Relaxed structures from a DFT study of these cases:
- interstitial H in MoN (Pnma)
- a neutral Mo vacancy in MoN (Pnma)
- H trapped at a vacancy of Mo in MoN (Pnma)
- a neutral N vacancy in MoN (Pnma)
- H trapped at a vacancy of N in MoN (Pnma)
- H migration by the interstitial mechanism in MoN (Pnma)

They can include metastable forms, forms that only their symmetry keeps from distorting, and reference structures, such as a clean host or a free molecule. Many lattices were held, and may come from another functional. Learned potentials proposed many of the starting structures, and made any amorphous part.

A supercell (47 Mo and 48 N atoms), relaxed in r2SCAN:
95
Lattice="-5.6243 -8.5706 0 -5.6243 8.5706 0 -5.6243 0 -10.0441" pbc="T T T"
N -6.91 2.143 -9.651
N -12.535 5.001 -9.651
N -12.596 -3.576 -9.621
N -12.539 -0.714 -9.642
N -6.98 -0.714 -9.599
N -12.596 2.149 -9.621
Mo -8.426 -4.93 -8.917
Mo -8.437 -2.208 -8.947
Mo -14.057 -2.087 -8.941
Mo -14.057 0.659 -8.941
Mo -8.437 0.78 -8.948
Mo -8.427 3.503 -8.917
Mo -11.238 -4.987 -8.65
Mo -11.239 -2.163 -8.668
Mo -11.24 0.735 -8.672
Mo -5.634 0.68 -8.655
Mo -11.26 6.464 -8.658
Mo -11.237 3.559 -8.648
N -9.73 -6.425 -7.97
N -9.741 -0.712 -7.976
N -9.73 5 -7.969
N -9.757 -3.561 -7.93
N -9.757 2.129 -7.931
N -9.751 7.855 -7.925
N -12.746 -2.137 -7.123
N -7.121 -2.144 -7.13
N -12.753 0.708 -7.124
N -7.115 0.715 -7.13
N -12.737 3.583 -7.115
N -7.119 3.559 -7.116
Mo -11.258 -3.57 -6.416
Mo -11.256 -0.708 -6.427
Mo -5.632 -0.72 -6.41
Mo -11.257 2.13 -6.416
Mo -5.621 2.14 -6.43
Mo -11.245 5.013 -6.43
Mo -8.44 -3.55 -6.161
Mo -8.441 2.111 -6.162
Mo -8.44 -6.429 -6.126
Mo -14.069 -0.719 -6.133
Mo -8.443 -0.71 -6.133
Mo -8.44 5.011 -6.125
N -9.929 -4.992 -5.44
N -9.931 -2.144 -5.44
N -9.933 0.715 -5.432
N -4.301 0.716 -5.43
N -9.927 3.564 -5.447
N -9.928 6.426 -5.424
N -6.951 -6.431 -4.587
N -6.928 -3.568 -4.645
N -12.545 -0.713 -4.622
N -6.941 -0.714 -4.584
N -6.928 2.141 -4.645
N -6.952 5.004 -4.587
Mo -8.424 -4.964 -3.911
Mo -8.429 -2.167 -3.904
Mo -8.428 0.741 -3.901
Mo -2.801 0.658 -3.863
Mo -8.425 3.536 -3.914
Mo -8.426 6.487 -3.86
Mo -5.613 -4.959 -3.636
Mo -5.613 -2.189 -3.618
Mo -11.243 -2.123 -3.619
Mo -11.243 0.695 -3.619
Mo -5.613 0.761 -3.618
Mo -5.614 3.533 -3.635
N -4.194 -0.714 -2.965
N -9.763 -3.58 -2.927
N -4.105 -3.572 -2.915
N -9.752 -0.714 -2.915
N -4.105 2.145 -2.915
N -9.763 2.152 -2.927
N -7.106 -7.839 -2.093
N -7.111 -4.99 -2.106
N -7.122 -2.147 -2.088
N -7.121 0.72 -2.086
N -7.112 3.562 -2.107
N -7.104 6.412 -2.093
Mo -5.638 -6.443 -1.415
Mo -5.623 -3.533 -1.379
Mo -11.385 -0.713 -1.405
Mo -5.539 -0.714 -1.39
Mo -5.623 2.106 -1.379
Mo -5.639 5.015 -1.415
Mo -8.455 -3.611 -1.099
Mo -8.446 -0.716 -1.125
Mo -2.814 2.143 -1.141
Mo -8.455 2.186 -1.099
Mo -8.438 4.999 -1.141
N -4.314 -4.968 -0.398
N -4.289 -2.153 -0.395
N -9.942 -2.132 -0.416
N -9.941 0.704 -0.416
N -4.288 0.726 -0.395
N -4.313 3.541 -0.399

A supercell (1 H, 47 Mo and 48 N atoms), relaxed in r2SCAN:
96
Lattice="-5.6243 -8.5706 0 -5.6243 8.5706 0 -5.6243 0 -10.0441" pbc="T T T"
N -12.537 -0.729 -9.658
N -6.922 2.132 -9.662
N -12.553 4.981 -9.657
N -12.572 -3.56 -9.61
N -6.956 -0.708 -9.599
N -12.577 2.164 -9.61
Mo -8.433 -4.951 -8.896
Mo -8.427 -2.218 -8.922
Mo -14.053 -2.093 -8.928
Mo -14.037 0.668 -8.948
Mo -8.433 0.773 -8.944
Mo -8.416 3.517 -8.937
Mo -11.232 -2.102 -8.675
Mo -11.224 0.679 -8.669
Mo -5.631 0.725 -8.67
Mo -11.24 3.61 -8.663
Mo -11.246 6.419 -8.658
Mo -11.23 -5.038 -8.64
N -9.712 -0.727 -7.955
N -9.772 2.151 -7.958
N -9.708 4.984 -7.959
N -9.767 7.876 -7.952
N -9.711 -6.447 -7.948
N -9.787 -3.553 -7.944
N -12.768 -2.123 -7.122
N -7.081 -2.142 -7.125
N -12.711 0.701 -7.132
N -7.136 0.729 -7.13
N -12.764 3.593 -7.12
N -7.088 3.557 -7.126
Mo -11.258 -3.525 -6.416
Mo -11.248 -0.753 -6.411
Mo -5.63 -0.668 -6.424
Mo -5.619 2.104 -6.411
Mo -11.255 2.182 -6.431
Mo -11.24 4.966 -6.424
Mo -8.441 -3.489 -6.178
Mo -14.068 -0.651 -6.156
Mo -8.44 2.179 -6.176
Mo -8.431 -6.478 -6.127
Mo -8.436 -0.754 -6.132
Mo -8.432 4.954 -6.137
N -9.908 -4.992 -5.464
N -9.912 0.718 -5.463
N -9.917 6.428 -5.478
N -9.951 -2.135 -5.39
N -4.315 0.724 -5.399
N -9.943 3.572 -5.416
N -6.931 -3.573 -4.663
N -6.926 2.146 -4.659
N -6.947 -6.443 -4.579
N -12.552 -0.719 -4.643
N -6.942 -0.722 -4.578
N -6.957 4.997 -4.565
Mo -8.427 -4.962 -3.92
Mo -8.428 -2.197 -3.889
Mo -2.807 0.636 -3.853
Mo -8.427 0.76 -3.916
Mo -8.43 3.513 -3.9
Mo -8.447 6.477 -3.94
Mo -5.611 3.507 -3.65
Mo -5.619 -4.946 -3.628
Mo -5.612 -2.208 -3.632
Mo -11.239 -2.086 -3.604
Mo -11.242 0.648 -3.634
Mo -5.617 0.769 -3.614
N -4.2 -0.728 -2.982
N -9.773 -3.581 -2.919
N -4.102 -3.584 -2.922
N -9.715 -0.713 -2.917
N -9.78 2.144 -2.926
N -4.093 2.142 -2.915
N -7.118 -7.86 -2.108
N -7.098 -4.985 -2.085
N -7.112 -2.151 -2.115
N -7.102 0.727 -2.066
N -7.128 3.566 -2.135
N -7.196 6.413 -2.106
H -2.003 -1.343 -1.627
Mo -5.643 -6.483 -1.418
Mo -5.618 -3.491 -1.37
Mo -5.518 -0.752 -1.387
Mo -5.619 2.178 -1.373
Mo -5.632 4.962 -1.397
Mo -11.277 -0.589 -1.325
Mo -8.443 -3.561 -1.106
Mo -8.409 -0.758 -1.138
Mo -2.812 2.12 -1.132
Mo -8.444 2.208 -1.103
Mo -8.467 4.923 -1.116
N -4.339 -4.99 -0.396
N -9.947 -2.127 -0.417
N -4.265 -2.145 -0.379
N -9.9 0.714 -0.413
N -4.292 0.722 -0.422
N -4.296 3.567 -0.398

A supercell (1 H, 47 Mo and 48 N atoms), relaxed in r2SCAN:
96
Lattice="-5.6243 -8.5706 0 -5.6243 8.5706 0 -5.6243 0 -10.0441" pbc="T T T"
N -12.53 5.003 -9.651
N -12.601 -3.583 -9.62
N -12.539 -0.712 -9.639
N -6.982 -0.719 -9.591
N -12.6 2.143 -9.618
N -6.906 2.144 -9.649
Mo -8.425 -4.931 -8.913
Mo -8.438 -2.211 -8.943
Mo -14.059 -2.094 -8.939
Mo -14.061 0.663 -8.94
Mo -8.432 0.779 -8.933
Mo -8.429 3.505 -8.917
Mo -11.233 -4.987 -8.657
Mo -11.242 -2.173 -8.662
Mo -11.233 0.741 -8.67
Mo -11.256 6.455 -8.654
Mo -5.637 0.686 -8.645
Mo -11.243 3.556 -8.648
N -9.738 -6.432 -7.965
N -9.743 -0.721 -7.974
N -9.738 4.989 -7.964
N -9.747 -3.556 -7.927
N -9.747 2.138 -7.927
N -9.752 7.859 -7.931
N -7.118 -2.142 -7.151
N -12.748 -2.148 -7.101
N -12.743 0.708 -7.148
N -7.115 0.706 -7.096
N -12.745 3.574 -7.098
N -7.111 3.556 -7.146
Mo -11.25 -3.593 -6.415
Mo -11.254 -0.703 -6.43
Mo -5.625 -0.736 -6.406
Mo -11.25 2.124 -6.416
Mo -5.625 2.151 -6.421
Mo -11.251 5.017 -6.423
Mo -8.437 -6.488 -6.159
Mo -8.439 -0.775 -6.153
Mo -8.435 4.931 -6.162
Mo -8.445 -3.496 -6.136
Mo -14.067 -0.664 -6.12
Mo -8.443 2.174 -6.136
N -9.901 -5.016 -5.445
N -9.954 -2.124 -5.42
N -9.905 0.694 -5.449
N -4.325 0.725 -5.402
N -9.952 3.582 -5.421
N -9.901 6.41 -5.427
N -6.897 -6.421 -4.626
N -6.967 -3.546 -4.603
N -12.579 -0.7 -4.614
N -6.901 -0.723 -4.609
N -6.964 2.146 -4.601
N -6.895 4.975 -4.626
Mo -8.419 -5.053 -3.917
Mo -8.433 -2.069 -3.88
Mo -8.427 0.652 -3.91
Mo -2.768 0.815 -3.891
Mo -8.424 3.636 -3.889
Mo -8.389 6.337 -3.917
Mo -5.615 -4.942 -3.629
Mo -5.614 -2.185 -3.605
Mo -11.243 -2.104 -3.626
Mo -11.236 0.683 -3.615
Mo -5.619 0.762 -3.612
Mo -5.609 3.518 -3.62
N -9.755 -3.569 -2.957
N -4.061 -0.71 -2.982
N -9.753 2.158 -2.957
N -4.117 -3.568 -2.881
N -9.775 -0.714 -2.876
N -4.113 2.139 -2.878
N -7.093 -7.818 -2.096
N -7.121 -5.001 -2.107
N -7.132 -2.139 -2.079
N -7.143 0.71 -2.086
N -7.103 3.572 -2.099
N -7.114 6.393 -2.105
H -3.596 -0.721 -2.048
Mo -5.63 -6.419 -1.416
Mo -5.629 -3.554 -1.37
Mo -11.403 -0.733 -1.401
Mo -5.628 2.094 -1.367
Mo -5.631 5.022 -1.415
Mo -5.617 -0.705 -1.325
Mo -8.459 -3.618 -1.104
Mo -8.477 -0.709 -1.121
Mo -8.458 2.184 -1.101
Mo -2.815 2.154 -1.129
Mo -8.436 4.99 -1.136
N -4.307 -4.965 -0.391
N -4.303 -2.158 -0.387
N -9.944 -2.132 -0.409
N -9.954 0.705 -0.417
N -4.284 0.722 -0.383
N -4.323 3.535 -0.396

A supercell (1 H, 47 Mo and 48 N atoms), relaxed in r2SCAN:
96
Lattice="-5.6243 -8.5706 0 -5.6243 8.5706 0 -5.6243 0 -10.0441" pbc="T T T"
N -12.553 -0.709 -9.672
N -6.926 2.147 -9.67
N -12.536 4.992 -9.655
N -12.566 -3.58 -9.609
N -6.961 -0.737 -9.58
N -12.579 2.143 -9.606
Mo -8.421 -4.948 -8.902
Mo -14.048 -2.103 -8.931
Mo -14.059 0.667 -8.948
Mo -8.425 0.774 -8.942
Mo -8.426 3.509 -8.929
Mo -8.4 -2.258 -8.829
Mo -11.238 -5.063 -8.658
Mo -11.234 0.663 -8.687
Mo -5.624 0.736 -8.652
Mo -11.245 6.407 -8.662
Mo -11.239 -2.072 -8.641
Mo -11.227 3.616 -8.644
N -9.817 -3.581 -7.959
N -9.777 2.118 -7.959
N -9.708 -6.428 -7.943
N -9.709 -0.71 -7.942
N -9.699 5.001 -7.949
N -9.772 7.849 -7.949
N -12.723 -2.116 -7.111
N -7.106 -2.138 -7.117
N -12.765 0.7 -7.148
N -7.095 0.729 -7.118
N -12.717 3.6 -7.106
N -7.139 3.551 -7.138
Mo -11.263 -3.612 -6.425
Mo -11.251 -0.659 -6.407
Mo -5.626 -0.742 -6.415
Mo -11.256 2.103 -6.433
Mo -5.619 2.186 -6.41
Mo -11.233 5.044 -6.405
Mo -8.441 -3.521 -6.196
Mo -8.444 2.122 -6.177
Mo -8.432 -6.436 -6.129
Mo -14.073 -0.695 -6.132
Mo -8.44 -0.712 -6.134
Mo -8.432 5.004 -6.124
N -9.944 -2.13 -5.456
N -9.933 3.574 -5.453
N -9.922 -4.991 -5.433
N -9.933 0.714 -5.421
N -4.305 0.735 -5.434
N -9.911 6.426 -5.422
N -6.947 -3.56 -4.661
N -6.939 2.157 -4.664
N -6.939 -6.431 -4.58
N -12.558 -0.7 -4.632
N -6.95 -0.708 -4.577
N -6.953 5.006 -4.574
Mo -8.428 -4.968 -3.911
Mo -8.443 -2.18 -3.913
Mo -2.804 0.671 -3.863
Mo -8.434 0.763 -3.906
Mo -8.43 3.535 -3.912
Mo -8.436 6.487 -3.861
Mo -5.623 -4.924 -3.664
Mo -5.624 -2.198 -3.622
Mo -11.257 -2.081 -3.637
Mo -11.241 0.659 -3.601
Mo -5.624 0.786 -3.647
Mo -5.611 3.52 -3.632
N -4.227 -0.693 -2.983
N -9.777 -3.562 -2.93
N -4.101 -3.584 -2.912
N -9.742 -0.73 -2.908
N -4.103 2.137 -2.912
N -9.779 2.171 -2.928
N -7.08 -7.845 -2.073
N -7.141 -4.988 -2.123
N -7.107 -2.158 -2.097
N -7.156 0.727 -2.103
N -7.081 3.545 -2.109
N -7.133 6.413 -2.106
Mo -5.64 -6.377 -1.418
Mo -5.632 -3.64 -1.394
Mo -11.401 -0.777 -1.375
Mo -5.64 -0.604 -1.442
Mo -5.621 2.067 -1.369
Mo -5.638 5.054 -1.414
Mo -8.45 -3.582 -1.101
Mo -8.483 -0.757 -1.114
Mo -2.815 2.117 -1.135
Mo -8.448 2.203 -1.1
Mo -8.409 4.932 -1.141
H -3.743 -1.343 -0.858
N -4.31 -4.979 -0.367
N -4.22 -2.157 -0.419
N -9.943 -2.143 -0.385
N -9.932 0.712 -0.445
N -4.281 0.695 -0.399
N -4.309 3.542 -0.42

A supercell (48 Mo and 47 N atoms), relaxed in r2SCAN:
95
Lattice="-5.6243 -8.5706 0 -5.6243 8.5706 0 -5.6243 0 -10.0441" pbc="T T T"
N -12.57 -3.556 -9.663
N -6.931 -0.703 -9.665
N -12.565 2.163 -9.657
N -12.57 -0.714 -9.612
N -6.94 2.144 -9.619
N -12.578 4.984 -9.605
Mo -8.426 -5.043 -8.884
Mo -14.058 -2.156 -8.918
Mo -8.431 -2.111 -8.932
Mo -14.055 0.74 -8.928
Mo -8.431 0.686 -8.914
Mo -8.437 3.597 -8.936
Mo -11.264 -4.928 -8.73
Mo -11.242 0.758 -8.661
Mo -11.241 6.485 -8.663
Mo -11.241 -2.177 -8.642
Mo -5.615 0.658 -8.642
Mo -11.245 3.523 -8.643
N -9.784 -6.402 -7.97
N -9.733 -3.583 -7.957
N -9.774 5 -7.953
N -9.777 -0.714 -7.947
N -9.725 2.144 -7.935
N -9.73 7.861 -7.925
N -7.13 -2.129 -7.155
N -12.755 0.73 -7.152
N -7.108 3.58 -7.169
N -12.739 -2.15 -7.097
N -7.113 0.701 -7.098
N -12.716 3.561 -7.074
Mo -11.251 -3.62 -6.417
Mo -5.628 -0.767 -6.393
Mo -11.256 -0.663 -6.415
Mo -11.252 2.091 -6.406
Mo -5.63 2.186 -6.436
Mo -11.257 5.045 -6.429
Mo -8.44 -3.525 -6.163
Mo -8.451 -6.47 -6.138
Mo -8.449 -0.775 -6.127
Mo -14.061 -0.658 -6.145
Mo -8.435 2.19 -6.149
Mo -8.447 4.952 -6.129
N -9.908 -4.985 -5.439
N -9.965 -2.162 -5.432
N -9.892 0.728 -5.426
N -4.338 0.702 -5.432
N -9.961 3.556 -5.432
N -9.894 6.437 -5.428
N -6.971 -6.453 -4.608
N -6.919 -3.55 -4.619
N -12.544 -0.705 -4.613
N -6.969 -0.728 -4.608
N -6.908 2.163 -4.614
N -6.955 4.976 -4.609
Mo -8.418 -4.954 -3.915
Mo -8.432 -2.199 -3.889
Mo -2.809 0.669 -3.886
Mo -8.421 0.776 -3.898
Mo -8.436 3.526 -3.885
Mo -8.419 6.454 -3.9
Mo -5.625 -5.03 -3.624
Mo -11.243 -2.17 -3.619
Mo -5.613 -2.099 -3.643
Mo -11.237 0.727 -3.643
Mo -5.617 0.681 -3.622
Mo -5.611 3.598 -3.634
N -9.754 -3.572 -2.896
N -4.147 -3.581 -2.926
N -9.747 -0.714 -2.942
N -4.129 -0.717 -2.896
N -4.125 2.138 -2.945
N -9.768 2.152 -2.887
N -7.114 -7.847 -2.115
N -7.138 -4.993 -2.077
N -7.122 -2.16 -2.118
N -7.103 0.716 -2.077
N -7.143 3.567 -2.114
N -7.112 6.427 -2.069
Mo -5.657 -6.426 -1.389
Mo -5.653 -3.57 -1.404
Mo -5.636 -0.763 -1.375
Mo -11.255 -0.676 -1.396
Mo -5.628 2.189 -1.401
Mo -5.641 4.956 -1.383
Mo -8.462 -3.522 -1.119
Mo -8.448 -0.742 -1.121
Mo -2.827 -0.677 -1.131
Mo -8.45 2.14 -1.131
Mo -2.833 2.093 -1.111
Mo -8.462 4.986 -1.104
N -4.304 -2.169 -0.41
N -9.957 -2.131 -0.409
N -9.929 0.737 -0.409
N -4.336 0.708 -0.407
N -4.294 3.568 -0.41

A supercell (1 H, 48 Mo and 47 N atoms), relaxed in r2SCAN:
96
Lattice="-5.6243 -8.5706 0 -5.6243 8.5706 0 -5.6243 0 -10.0441" pbc="T T T"
N -12.549 -3.56 -9.629
N -12.569 -0.723 -9.648
N -6.921 -0.706 -9.63
N -6.971 2.129 -9.643
N -12.554 2.167 -9.624
N -12.581 4.978 -9.643
Mo -8.432 -5.02 -8.864
Mo -14.054 -2.163 -8.917
Mo -8.418 -2.118 -8.931
Mo -14.043 0.737 -8.93
Mo -8.434 0.675 -8.917
Mo -8.429 3.601 -8.936
Mo -11.257 -5.065 -8.711
Mo -11.238 -2.085 -8.67
Mo -5.614 0.755 -8.674
Mo -11.244 3.622 -8.673
Mo -11.231 0.662 -8.64
Mo -11.233 6.39 -8.64
N -9.77 -3.571 -7.975
N -9.757 2.158 -7.97
N -9.762 7.874 -7.962
N -9.74 -6.436 -7.925
N -9.732 -0.739 -7.906
N -9.73 4.98 -7.918
N -7.085 -2.156 -7.119
N -12.771 -2.143 -7.128
N -12.709 0.703 -7.12
N -7.147 0.703 -7.128
N -12.755 3.566 -7.115
N -7.053 3.562 -7.134
Mo -11.245 -3.513 -6.436
Mo -11.253 -0.775 -6.397
Mo -5.622 -0.672 -6.42
Mo -5.627 2.064 -6.409
Mo -11.246 2.185 -6.433
Mo -11.251 4.943 -6.41
Mo -8.43 -6.478 -6.161
Mo -8.426 4.945 -6.153
Mo -8.445 -3.544 -6.141
Mo -8.427 -0.779 -6.147
Mo -14.064 -0.667 -6.126
Mo -8.439 2.179 -6.133
N -9.923 -5.026 -5.47
N -9.912 0.693 -5.458
N -9.908 6.4 -5.459
N -9.934 -2.133 -5.397
N -4.312 0.729 -5.394
N -9.936 3.582 -5.401
N -6.903 -6.431 -4.621
N -6.97 -3.561 -4.612
N -12.588 -0.714 -4.607
N -6.901 -0.708 -4.614
N -6.957 2.146 -4.611
N -6.895 4.999 -4.616
Mo -8.421 -5.051 -3.917
Mo -8.418 -2.088 -3.886
Mo -8.42 0.677 -3.907
Mo -2.794 0.778 -3.887
Mo -8.423 3.623 -3.885
Mo -8.422 6.363 -3.904
Mo -5.621 -4.959 -3.626
Mo -5.605 -2.171 -3.646
Mo -11.235 -2.102 -3.62
Mo -11.229 0.666 -3.644
Mo -5.612 0.76 -3.621
Mo -5.604 3.53 -3.638
N -9.747 -3.564 -2.95
N -4.132 -3.578 -2.892
N -9.742 -0.716 -2.893
N -4.122 -0.708 -2.948
N -4.113 2.141 -2.89
N -9.768 2.153 -2.94
N -7.095 -7.828 -2.111
N -7.137 -4.999 -2.078
N -7.094 -2.159 -2.11
N -7.12 0.721 -2.079
N -7.123 3.574 -2.113
N -7.112 6.429 -2.082
Mo -5.642 -6.415 -1.394
Mo -5.642 -3.577 -1.376
Mo -11.254 -0.677 -1.377
Mo -5.627 -0.737 -1.403
Mo -5.627 2.183 -1.377
Mo -5.623 4.965 -1.404
Mo -8.448 -3.512 -1.122
Mo -8.447 -0.755 -1.118
Mo -2.815 -0.673 -1.131
Mo -2.835 2.09 -1.107
Mo -8.445 2.151 -1.133
Mo -8.441 5.001 -1.13
H -4.278 -5.005 -0.416
N -9.957 -2.141 -0.408
N -4.288 -2.133 -0.416
N -9.915 0.731 -0.413
N -4.333 0.696 -0.408
N -4.28 3.586 -0.412
